Relaxed crystal structures

Zr5Fe4As4 (R3m), relaxed in r2SCAN:
{"group": "R3m", "cell": {"a": 4.115, "c": 46.199}, "sites": [["Zr", "3a", 0, 0, 0], ["Zr", "3a", 0, 0, 0.0694], ["Zr", "3a", 0, 0, 0.2575], ["Zr", "3a", 0, 0, 0.5164], ["Zr", "3a", 0, 0, 0.7787], ["Fe", "3a", 0, 0, 0.2026], ["Fe", "3a", 0, 0, 0.4604], ["Fe", "3a", 0, 0, 0.7092], ["Fe", "3a", 0, 0, 0.9455], ["As", "3a", 0, 0, 0.1474], ["As", "3a", 0, 0, 0.3663], ["As", "3a", 0, 0, 0.6265], ["As", "3a", 0, 0, 0.8869]]}
